Relaxed structures from a DFT study of these cases:
- Si on Ga's site with added H near the interface of amorphous Al2O3 on amorphous InGa3Zn2O8
- Si on Ga's site near the interface of amorphous Al2O3 on amorphous InGa3Zn2O8

They can include metastable forms and reference structures, such as a clean host or a free molecule. Learned potentials proposed many of the starting structures, and made any amorphous part.

A periodic cell (Al52Ga29HIn10O158SiZn20, charge +2), relaxed in r2SCAN:
271
Lattice="11 0 0 0 11 0 0 0 25.3497" pbc="T T T"
Ga 8.357 3.883 0.224
O 7.85 9.373 0.24
O 0.273 9.901 0.286
In 2.515 3.904 0.428
Zn 7.523 0.32 0.702
Zn 3.592 0.692 0.676
O 5.621 7.197 0.771
Ga 9.576 9.092 0.925
Ga 5.544 5.231 0.959
Ga 3.427 7.335 1.005
O 5.782 3.192 1.211
O 8.936 5.443 1.176
O 3.685 5.466 1.178
In 10.966 6.186 1.234
O 1.507 7.722 1.207
O 8.976 2.807 1.617
O 2.98 2.3 1.691
Zn 10.926 2.873 1.681
O 3.279 10.129 1.745
O 0.366 0.99 1.76
Zn 1.434 9.702 1.897
O 8.977 10.551 2.147
O 6.266 0.364 2.203
O 0.759 4.473 2.344
O 9.863 7.797 2.334
Ga 6.036 2.11 2.629
O 6.012 5.498 2.809
Zn 8.303 6.422 2.757
O 3.927 7.833 2.784
Ga 10.29 0.388 3.14
Zn 8.678 3.719 3.238
O 7.263 7.997 3.155
Ga 5.62 7.281 3.303
Ga 2.807 2.014 3.467
Ga 3.85 9.89 3.453
In 7.285 10.016 3.466
O 0.372 9.839 3.613
O 4.638 2.562 3.881
Zn 4.748 4.588 3.884
O 0.947 6.727 3.914
O 7.271 2.495 3.961
Ga 10.708 8.079 3.961
Ga 1.243 4.829 4.086
O 2.866 0.358 4.173
O 10.024 1.846 4.296
O 8.761 5.258 4.307
Zn 2.8 7.138 4.295
O 5.411 9.796 4.415
O 1.738 2.954 4.602
O 3.102 5.212 4.701
O 8.63 10.703 4.947
O 2.936 8.904 5.055
Zn 1.589 10.331 5.127
Ga 8.325 1.557 5.2
O 5.168 7.227 5.163
Ga 5.5 2.488 5.561
O 5.926 4.295 5.645
O 10.092 8.038 5.674
Zn 10.746 2.906 5.833
O 0.526 4.72 5.857
Ga 4.606 8.854 5.945
O 6.674 1.204 6.142
In 7.86 4.972 6.185
Zn 4.855 5.856 6.409
O 8.782 2.902 6.508
In 2.468 3.876 6.508
Zn 10.736 6.341 6.594
In 9.174 9.632 6.682
O 4.063 2.44 6.753
O 0.613 10.298 6.755
O 4.546 10.417 7.013
O 7.149 9.211 7.241
Ga 6.314 10.838 7.34
O 0.983 2.492 7.469
O 9.142 5.833 7.523
O 1.259 7.026 7.641
Zn 1.557 0.645 7.721
O 3.682 5.077 7.761
O 6.291 6.02 7.752
O 4.237 8.027 7.801
Ga 0.861 8.76 7.84
O 8.926 0.31 8.065
Ga 4.45 1.903 8.459
In 8.038 2.222 8.477
O 10.099 8.897 8.517
Zn 2.923 6.707 8.599
O 6.123 1.137 8.713
In 6.252 7.879 8.7
Ga 3.879 9.752 8.695
O 3.15 0.701 8.886
Ga 5.417 4.824 8.98
O 2.064 9.427 9.02
O 7.091 3.971 9.117
Ga 0.368 2.755 9.221
Zn 8.706 5.119 9.228
O 9.657 3.271 9.549
O 4.489 3.275 9.688
O 5.492 9.651 9.676
O 0.275 0.9 9.759
Ga 9.617 10.953 9.775
O 1.615 3.996 9.865
Ga 9.425 7.955 9.918
O 4.732 6.221 10.114
O 7.72 7.283 10.092
Zn 1.938 0.028 10.361
O 8.217 1.007 10.546
O 10.056 6.31 10.505
Zn 6.305 0.223 10.563
Ga 3.086 3.352 10.836
O 2.411 6.847 10.846
O 9.756 9.492 11.009
In 0.731 5.358 11.23
H 6.277 7.064 11.381
O 3.043 9.813 11.37
O 2.473 1.767 11.528
Si 3.998 6.398 11.612
In 9.169 2.55 11.685
Zn 8.463 6.237 11.868
O 5.316 1.035 12.032
O 3.59 4.788 12.032
Ga 2.181 8.4 12.029
O 10.996 3.507 12.089
O 8.219 4.42 12.148
O 5.733 7.051 12.191
Zn 3.679 0.218 12.558
O 10.281 0.993 12.807
Ga 1.047 1.524 12.766
O 8.435 7.851 12.927
Ga 9.821 9.174 12.853
O 3.479 7.349 12.961
O 0.592 8.32 13.002
O 0.593 5.651 13.293
Ga 6.19 1.845 13.388
O 1.945 0.019 13.471
Ga 6.69 8.253 13.515
O 8.032 2.084 13.608
O 6.003 3.661 13.639
O 6.575 10.045 13.734
Al 7.831 4.057 13.842
Zn 4.16 4.155 13.776
Al 0.164 4.042 13.897
O 1.391 2.757 14.02
Al 0.681 7.054 14.31
O 9.693 10.002 14.462
Ga 9.446 0.927 14.593
O 9.522 3.984 14.596
O 7.505 5.622 14.734
Al 3.762 7.472 14.868
O 4.219 5.687 15.028
O 5.765 7.587 15.008
O 3.39 9.283 15.043
O 5.52 1.345 15.092
Al 2.024 10.464 15.124
O 2.103 6.79 15.246
Al 6.492 10.834 15.293
O 10.317 7.268 15.351
O 3.328 3.419 15.486
Al 5.902 5.766 15.615
Al 1.515 2.492 15.802
O 0.847 4.292 15.792
Al 2.546 5.11 15.847
Al 8.749 6.489 15.761
O 8.074 0.358 15.905
O 10.571 1.891 15.862
O 2.343 0.94 16.021
Al 9.965 8.99 15.995
O 0.71 9.638 16.015
O 8.267 8.224 16.069
Al 4.821 2.677 16.159
Al 9.828 3.534 16.386
O 5.873 4.104 16.451
O 5.763 9.777 16.47
Al 6.623 8.216 16.745
Al 4.097 9.36 16.705
O 9.013 5.152 16.917
O 4.084 7.632 16.949
O 8.146 2.835 16.96
O 6.734 6.382 17.139
Al 7.367 4.375 17.383
Al 8.031 1.176 17.487
O 2.643 5.29 17.587
O 2.955 10.189 17.625
O 4.391 1.94 17.656
O 1.63 2.575 17.737
Al 1.206 9.623 17.755
Al 2.765 1.021 17.91
Al 2.933 6.965 18.131
O 10.256 9.12 18.063
O 10.404 3.463 18.179
O 1.475 7.952 18.205
O 6.6 0.587 18.324
Al 1.289 4.327 18.368
O 9.45 0.806 18.471
Al 0.008 1.799 18.527
O 6.919 8.532 18.464
O 0.991 0.217 18.558
O 0.208 5.72 18.57
Al 7.331 6.829 18.937
Al 10.841 7.426 18.942
Al 9.551 5.055 18.952
O 9.081 6.865 19.044
O 7.589 4.785 19.082
Al 5.216 1.55 19.216
Al 9.542 10.241 19.34
Al 6.455 10.05 19.409
O 4.793 9.347 19.635
O 3.475 0.933 19.661
O 3.542 6.789 19.754
O 6.047 2.906 20.129
O 1.979 4.238 20.072
O 6.037 6.436 20.084
O 0.57 1.902 20.231
O 8.052 10.08 20.225
Al 1.083 0.152 20.468
Al 6.215 4.696 20.54
O 5.791 0.456 20.625
Al 4.985 7.83 20.628
O 2.191 9.737 20.582
O 9.866 4.706 20.672
O 0.268 7.496 20.661
Al 3.868 10.47 20.677
Al 3.026 5.499 20.824
O 10.539 10.318 20.756
Al 1.391 3.026 21.254
O 4.454 4.608 21.4
Al 6.653 1.809 21.491
Al 0.122 5.831 21.54
Al 1.808 8.151 21.532
O 6.335 8.597 21.584
O 1.879 6.252 21.924
O 3.675 8.181 21.88
Al 7.696 9.574 21.895
O 8.333 2.347 21.971
O 7.265 4.883 22.034
Al 8.95 4.209 22.145
O 1.095 0.409 22.264
O 2.771 2.447 22.258
O 0.492 3.981 22.394
O 3.998 10.923 22.487
Al 10.713 10.181 22.586
Al 4.209 3.395 22.673
O 9.185 9.061 22.72
O 7.187 0.106 22.849
O 5.7 2.458 22.849
O 9.86 6.036 22.772
Al 2.566 0.82 23.046
O 0.901 8.831 23.037
Al 8.53 1.367 23.465
Al 6.652 5.768 23.453
O 5.077 6.391 23.472
Al 4.28 7.91 23.487
Al 5.457 10.803 23.532
Al 9.32 7.477 23.552
O 10.032 0.481 23.876
O 9.32 3.764 23.944
Al 0.086 3.973 24.073
O 7.652 7.116 24.051
O 5.455 9.139 24.146
O 4.101 3.489 24.435
O 2.955 8.022 24.648
O 2.152 0.555 24.702
Al 5.757 2.6 24.772
O 6.692 4.579 24.833
Al 1.126 8.395 24.785
O 5.18 0.863 24.916
O 7.583 1.924 24.872
O 0.969 5.171 25.004
O 10.334 7.706 24.998
O 0.56 2.604 25.09
Al 6.643 8.194 25.075
Al 0.442 0.757 25.229

A periodic cell (Al52Ga29HIn10O158SiZn20), relaxed in r2SCAN:
271
Lattice="11 0 0 0 11 0 0 0 25.3497" pbc="T T T"
Ga 8.35 3.875 0.221
O 7.842 9.365 0.229
O 0.275 9.888 0.272
In 2.505 3.881 0.432
Zn 7.524 0.32 0.709
Zn 3.601 0.647 0.679
O 5.595 7.175 0.74
Ga 9.569 9.081 0.911
Ga 5.528 5.223 0.982
Ga 3.427 7.321 1.021
O 5.77 3.178 1.214
O 3.669 5.447 1.166
O 8.929 5.432 1.161
In 10.959 6.173 1.243
O 1.497 7.707 1.206
O 8.964 2.789 1.606
O 2.98 2.262 1.677
Zn 10.907 2.847 1.669
O 3.29 10.061 1.719
O 0.35 0.968 1.75
Zn 1.43 9.688 1.89
O 8.96 10.536 2.134
O 6.248 0.334 2.197
O 0.761 4.438 2.312
O 9.83 7.783 2.305
Ga 6.004 2.082 2.629
O 5.973 5.489 2.832
Zn 8.267 6.376 2.752
O 3.905 7.776 2.817
Ga 10.271 0.364 3.141
O 7.233 7.954 3.152
Zn 8.682 3.64 3.268
Ga 5.592 7.259 3.413
Ga 3.831 9.807 3.449
Ga 2.797 1.978 3.456
In 7.263 9.978 3.466
O 0.36 9.817 3.587
O 7.248 2.444 3.949
O 4.615 2.519 3.881
Zn 4.732 4.558 3.931
O 0.886 6.693 3.879
Ga 10.665 8.068 3.936
O 2.861 0.304 4.121
Ga 1.215 4.777 4.065
O 9.973 1.828 4.273
O 8.7 5.209 4.291
Zn 2.73 7.101 4.351
O 5.396 9.68 4.399
O 1.71 2.899 4.579
O 3.046 5.176 4.655
O 8.622 10.653 4.931
O 2.923 8.872 5.059
Zn 1.584 10.321 5.116
Ga 8.266 1.486 5.2
O 5.132 7.151 5.247
Ga 5.448 2.413 5.584
O 9.962 8.003 5.6
O 5.863 4.228 5.654
O 0.455 4.661 5.801
Zn 10.698 2.846 5.853
Ga 4.588 8.8 5.998
O 6.603 1.085 6.106
In 7.792 4.942 6.179
O 8.733 2.825 6.49
In 2.395 3.856 6.512
Zn 4.77 5.79 6.526
Zn 10.696 6.331 6.506
In 9.057 9.544 6.696
O 0.545 10.33 6.681
O 4.006 2.418 6.756
O 4.461 10.39 7.005
O 7.029 9.135 7.203
O 1.283 7.102 7.335
O 9.154 5.742 7.449
Ga 6.231 10.776 7.429
O 0.967 2.438 7.459
Zn 1.569 0.578 7.734
O 3.472 5.117 7.749
O 6.314 5.905 7.729
Ga 0.819 8.773 7.738
O 4.189 7.983 7.89
O 8.895 0.211 8.108
O 10.09 8.815 8.445
Ga 4.419 1.931 8.474
In 8.095 2.149 8.462
Zn 2.708 6.693 8.639
O 6.121 1.199 8.682
Ga 3.831 9.749 8.717
In 6.158 7.785 8.803
O 3.141 0.74 8.941
O 1.992 9.543 8.888
Ga 5.674 4.74 9.1
Ga 0.462 2.728 9.25
O 7.287 3.902 9.207
Zn 8.911 5.033 9.194
O 9.73 3.181 9.507
O 5.517 9.762 9.554
O 4.544 3.323 9.659
O 0.278 0.891 9.788
O 1.647 4.024 9.843
Ga 9.624 10.938 9.824
Ga 9.482 7.936 9.92
O 7.729 7.524 10.084
O 5.22 6.115 10.183
Zn 1.88 0.027 10.387
O 9.956 6.228 10.368
O 1.903 6.996 10.503
Zn 6.31 0.257 10.553
O 8.223 0.998 10.564
Ga 3.16 3.547 10.844
H 4.169 7.859 10.901
O 9.872 9.478 10.995
In 0.671 5.448 11.156
O 2.983 9.856 11.343
O 2.541 1.948 11.575
In 9.124 2.611 11.645
Zn 7.82 6.326 11.687
Si 4.558 6.635 11.675
Ga 2.282 8.253 11.844
O 3.732 5.007 11.943
O 5.35 1.06 12.032
O 10.972 3.567 11.986
O 8.221 4.499 12.147
Zn 3.674 0.275 12.489
O 6.003 6.898 12.464
O 10.318 1.13 12.812
Ga 1.099 1.646 12.772
Ga 9.9 9.091 12.846
O 3.532 7.365 12.988
O 8.508 7.839 12.951
O 0.698 8.346 12.987
O 0.632 5.674 13.275
Ga 6.195 1.899 13.391
O 1.983 0.153 13.477
O 8.041 2.147 13.606
Ga 6.783 8.263 13.568
O 6.002 3.709 13.659
Al 0.065 4.091 13.711
Zn 4.184 4.333 13.701
Al 7.836 4.123 13.831
O 6.598 10.059 13.757
O 1.298 2.901 14.068
Al 0.743 7.086 14.27
O 9.743 10.037 14.417
Ga 9.481 0.962 14.565
O 9.553 4.061 14.604
O 7.522 5.644 14.785
Al 3.768 7.513 14.835
O 5.543 1.386 15.093
O 4.251 5.743 15.069
O 5.811 7.648 15.095
O 3.398 9.326 15.052
Al 2.04 10.516 15.098
O 2.12 6.802 15.269
O 10.37 7.311 15.32
Al 6.513 10.874 15.291
O 3.335 3.473 15.449
Al 5.923 5.826 15.651
Al 8.813 6.517 15.728
Al 1.495 2.538 15.828
O 8.108 0.393 15.892
O 10.579 1.923 15.879
Al 2.589 5.141 15.884
Al 9.998 9.027 15.947
O 2.346 0.987 16.017
O 0.73 9.691 16.016
Al 4.829 2.736 16.128
O 0.887 4.305 16.106
O 8.311 8.245 16.074
Al 9.893 3.593 16.395
O 5.886 4.148 16.471
O 5.788 9.842 16.496
Al 6.646 8.256 16.737
Al 4.118 9.405 16.696
O 8.181 2.888 16.946
O 9.054 5.206 16.93
O 4.111 7.693 16.989
O 6.753 6.413 17.184
Al 7.397 4.426 17.37
Al 8.07 1.227 17.464
O 4.411 1.983 17.633
O 2.725 5.335 17.625
O 2.978 10.233 17.63
O 1.645 2.553 17.791
Al 1.228 9.654 17.75
Al 2.788 1.058 17.902
Al 2.968 7.013 18.148
O 10.277 9.139 18.073
O 10.405 3.481 18.215
Al 1.27 4.368 18.234
O 1.5 7.99 18.219
O 6.637 0.642 18.318
O 9.462 0.829 18.48
Al 0.028 1.821 18.55
O 6.95 8.58 18.459
O 0.992 0.219 18.589
O 0.213 5.765 18.558
Al 7.348 6.87 18.932
Al 10.855 7.462 18.94
Al 9.567 5.086 18.953
O 7.61 4.806 19.084
O 9.093 6.899 19.086
Al 5.241 1.591 19.189
Al 9.553 10.257 19.336
Al 6.479 10.099 19.382
O 3.515 0.966 19.648
O 4.833 9.376 19.665
O 3.554 6.839 19.783
O 1.952 4.272 20.031
O 6.061 2.942 20.117
O 6.057 6.471 20.088
O 8.06 10.095 20.232
O 0.561 1.898 20.265
Al 1.078 0.153 20.481
Al 6.237 4.729 20.52
O 5.82 0.495 20.615
O 2.216 9.762 20.592
O 9.88 4.721 20.672
O 0.293 7.514 20.663
Al 5 7.854 20.654
Al 3.887 10.509 20.668
Al 3.021 5.504 20.788
O 10.538 10.314 20.768
Al 1.395 3.064 21.219
O 4.451 4.616 21.374
Al 6.656 1.854 21.475
Al 0.139 5.844 21.528
Al 1.834 8.159 21.529
O 6.345 8.59 21.639
O 1.896 6.253 21.921
O 3.684 8.207 21.903
Al 7.704 9.578 21.895
O 8.337 2.352 21.976
O 7.273 4.89 22.032
Al 8.966 4.23 22.144
O 2.766 2.459 22.237
O 1.098 0.393 22.282
O 0.499 3.989 22.392
O 4.014 10.951 22.479
Al 10.719 10.169 22.591
Al 4.204 3.411 22.656
O 9.189 9.055 22.724
O 5.702 2.481 22.841
O 9.866 6.042 22.76
O 7.194 0.094 22.867
Al 2.57 0.835 23.041
O 0.909 8.82 23.038
O 5.074 6.378 23.446
Al 8.521 1.353 23.461
Al 6.648 5.758 23.456
Al 4.278 7.896 23.501
Al 5.464 10.793 23.53
Al 9.315 7.47 23.55
O 10.025 0.474 23.877
O 9.321 3.779 23.943
Al 0.088 3.969 24.068
O 7.65 7.102 24.059
O 5.438 9.137 24.165
O 4.086 3.48 24.422
O 2.16 0.555 24.699
O 2.949 7.995 24.655
Al 5.747 2.605 24.766
O 6.678 4.566 24.837
Al 1.125 8.373 24.783
O 5.181 0.863 24.907
O 7.579 1.923 24.867
O 0.964 5.165 25.004
O 10.333 7.694 24.99
O 0.556 2.592 25.078
Al 6.633 8.183 25.077
Al 0.445 0.744 25.221

A periodic cell (Al52Ga29HIn10O158SiZn20), relaxed in r2SCAN:
271
Lattice="11 0 0 0 11 0 0 0 25.3497" pbc="T T T"
Ga 8.377 3.902 0.221
O 7.861 9.386 0.22
O 0.28 9.902 0.275
In 2.518 3.886 0.434
Zn 7.566 0.349 0.739
Zn 3.614 0.667 0.682
O 5.613 7.172 0.72
Ga 9.577 9.095 0.919
Ga 5.543 5.215 0.974
Ga 3.435 7.319 0.987
O 5.776 3.187 1.203
O 3.682 5.451 1.152
O 8.954 5.451 1.171
O 1.514 7.725 1.197
In 10.986 6.189 1.265
O 9.003 2.803 1.581
O 2.976 2.268 1.675
Zn 10.942 2.851 1.68
O 3.269 10.085 1.709
O 0.357 0.968 1.774
Zn 1.411 9.714 1.912
O 8.973 10.561 2.137
O 6.264 0.368 2.205
O 0.785 4.444 2.316
O 9.85 7.807 2.309
Ga 6.021 2.117 2.64
O 5.986 5.491 2.814
Zn 8.293 6.393 2.772
O 3.915 7.776 2.762
O 7.252 7.986 3.078
Ga 10.264 0.387 3.182
Zn 8.736 3.669 3.245
Ga 5.614 7.282 3.33
Ga 3.815 9.837 3.425
Ga 2.795 1.99 3.458
In 7.272 10.002 3.472
O 0.356 9.835 3.622
O 0.86 6.683 3.84
O 7.288 2.524 3.905
O 4.608 2.552 3.866
Zn 4.735 4.593 3.934
Ga 10.659 8.08 3.959
O 2.846 0.318 4.138
Ga 1.203 4.775 4.086
Zn 2.712 7.095 4.225
O 9.966 1.877 4.295
O 8.714 5.222 4.305
O 5.39 9.644 4.333
O 1.725 2.931 4.575
O 3.046 5.208 4.694
O 8.653 10.687 4.919
O 2.906 8.852 4.967
Ga 8.227 1.526 5.186
O 5.191 7.129 5.165
Zn 1.597 10.304 5.162
Ga 5.366 2.42 5.597
O 9.947 8.006 5.615
O 5.815 4.226 5.677
O 0.432 4.677 5.821
O 6.508 1.022 5.875
Zn 10.574 2.914 5.919
Ga 4.565 8.748 5.899
In 7.743 4.9 6.168
O 8.621 2.817 6.54
In 2.367 3.833 6.524
Zn 4.7 5.845 6.467
Zn 10.622 6.325 6.561
In 9.094 9.594 6.711
O 3.941 2.392 6.765
O 0.579 10.215 6.753
O 4.431 10.353 6.886
O 7.033 9.185 7.184
Ga 6.194 10.812 7.27
O 0.879 2.465 7.438
O 1.235 7.011 7.435
O 9.041 5.754 7.459
O 4.108 7.929 7.686
Zn 1.375 0.604 7.786
O 3.546 5.039 7.792
O 6.181 5.962 7.766
Ga 0.769 8.678 7.876
O 8.936 0.257 8.077
O 6.072 1.16 8.515
Ga 4.388 1.85 8.481
O 10.003 8.722 8.46
Ga 3.707 9.681 8.505
In 7.951 2.158 8.627
Zn 2.717 6.613 8.699
In 6.136 7.838 8.672
O 3.075 0.636 8.829
Ga 5.354 4.79 9.027
O 1.964 9.373 9.07
Ga 0.32 2.74 9.212
O 7.035 3.976 9.202
Zn 8.671 5.095 9.223
O 9.641 3.308 9.505
O 5.252 9.568 9.523
O 0.305 0.87 9.708
O 4.41 3.236 9.691
Ga 9.593 10.987 9.822
O 1.542 3.978 9.853
Ga 9.318 7.933 9.963
O 4.605 6.209 10.147
O 7.563 7.458 10.115
Zn 1.991 0.018 10.395
O 9.814 6.231 10.425
O 8.315 1.117 10.529
O 1.835 6.902 10.52
Ga 2.996 3.36 10.836
O 9.791 9.488 10.975
In 0.516 5.375 11.16
Zn 5.283 10.079 11.319
O 2.408 1.751 11.526
O 3.083 9.809 11.478
In 9.12 2.599 11.701
Ga 2.189 8.229 11.737
Si 4.461 6.113 11.786
Zn 7.719 6.275 11.808
O 0.001 3.467 12.096
O 3.565 4.685 12.055
O 5.167 0.784 12.246
O 8.254 4.436 12.205
H 5.844 8.755 12.197
O 5.887 6.105 12.463
Ga 0.939 1.628 12.734
O 3.603 7.284 12.685
Zn 3.444 0.351 12.793
O 10.233 0.998 12.793
Ga 9.876 9.157 12.822
O 0.664 8.341 12.926
O 8.411 7.937 12.95
O 0.562 5.66 13.247
O 1.751 0.078 13.533
Ga 6.277 1.528 13.504
Ga 6.79 8.653 13.539
O 6.036 3.41 13.65
O 8.082 2.039 13.733
Zn 4.285 4.069 13.764
Al 7.807 3.995 13.854
Al 0.169 4.078 13.892
O 1.408 2.8 14.022
O 6.83 10.434 14.005
Al 0.71 7.084 14.209
O 9.743 10.012 14.442
Ga 9.474 0.926 14.61
O 9.546 4.003 14.621
Al 3.824 7.492 14.615
O 7.525 5.57 14.777
O 4.27 5.722 14.939
O 5.807 7.709 14.921
O 3.396 9.294 14.964
O 2.175 6.826 15.092
Al 1.995 10.479 15.141
O 5.599 1.391 15.319
O 10.371 7.303 15.301
O 3.356 3.459 15.5
Al 5.926 5.849 15.558
Al 6.611 10.984 15.641
Al 8.811 6.494 15.677
Al 1.551 2.529 15.795
O 0.887 4.342 15.807
Al 2.6 5.167 15.791
O 10.621 1.923 15.896
Al 9.98 9.013 15.948
O 2.38 0.965 16.019
O 8.267 0.343 16.123
O 8.307 8.221 16.069
O 0.713 9.657 16.056
Al 4.851 2.758 16.211
Al 9.869 3.575 16.385
O 5.873 4.192 16.462
O 5.771 9.778 16.545
Al 4.099 9.331 16.628
Al 6.652 8.23 16.751
O 9.066 5.22 16.922
O 8.176 2.909 16.991
O 4.151 7.638 16.967
O 6.739 6.427 17.133
Al 7.391 4.475 17.339
O 2.671 5.343 17.544
Al 8.131 1.284 17.605
O 2.989 10.191 17.58
O 4.394 2.025 17.711
O 1.67 2.604 17.742
Al 1.234 9.64 17.778
Al 2.803 1.036 17.898
Al 2.99 6.996 18.125
O 10.305 9.152 18.133
O 10.451 3.506 18.18
O 1.52 7.971 18.217
O 6.638 0.638 18.308
Al 1.321 4.375 18.321
Al 0.077 1.845 18.535
O 6.979 8.565 18.471
O 1.044 0.245 18.567
O 9.51 0.888 18.605
O 0.243 5.761 18.581
Al 9.585 5.091 18.939
Al 7.369 6.861 18.935
Al 10.872 7.465 18.954
O 7.611 4.834 19.062
O 9.115 6.895 19.08
Al 5.236 1.585 19.229
Al 6.489 10.082 19.392
Al 9.578 10.272 19.376
O 3.509 0.926 19.664
O 4.843 9.366 19.661
O 3.581 6.811 19.758
O 2.008 4.27 20.049
O 6.092 2.935 20.13
O 6.077 6.469 20.091
O 0.624 1.925 20.244
O 8.074 10.106 20.238
Al 1.117 0.176 20.479
Al 6.255 4.726 20.524
O 5.839 0.49 20.618
Al 5.023 7.849 20.645
O 2.212 9.747 20.58
O 9.894 4.715 20.664
O 0.298 7.518 20.675
Al 3.888 10.472 20.682
Al 3.057 5.519 20.811
O 10.572 10.343 20.786
Al 1.434 3.065 21.244
O 4.48 4.617 21.378
Al 6.683 1.84 21.491
Al 0.149 5.847 21.532
Al 1.834 8.166 21.538
O 6.363 8.602 21.625
O 1.91 6.263 21.92
O 3.699 8.209 21.884
Al 7.721 9.587 21.903
O 8.362 2.356 21.978
O 7.294 4.895 22.029
Al 8.981 4.23 22.142
O 1.134 0.419 22.276
O 2.803 2.467 22.251
O 0.524 4.001 22.395
O 4.029 10.941 22.482
Al 10.745 10.195 22.6
Al 4.238 3.421 22.669
O 9.211 9.069 22.723
O 5.727 2.482 22.846
O 9.875 6.048 22.756
O 7.209 0.11 22.86
O 0.927 8.841 23.042
Al 2.6 0.843 23.053
O 5.092 6.384 23.416
Al 8.545 1.368 23.47
Al 6.67 5.77 23.453
Al 4.3 7.904 23.488
Al 5.482 10.8 23.535
Al 9.335 7.482 23.551
O 10.052 0.49 23.875
O 9.342 3.78 23.939
Al 0.107 3.976 24.074
O 7.667 7.118 24.051
O 5.46 9.14 24.157
O 4.111 3.495 24.428
O 2.961 7.998 24.632
O 2.171 0.556 24.702
Al 5.769 2.605 24.771
O 6.706 4.579 24.831
Al 1.135 8.389 24.788
O 5.183 0.871 24.901
O 7.593 1.925 24.869
O 0.976 5.174 25.009
O 10.35 7.704 24.989
O 0.58 2.597 25.08
Al 6.658 8.196 25.081
Al 0.461 0.753 25.237
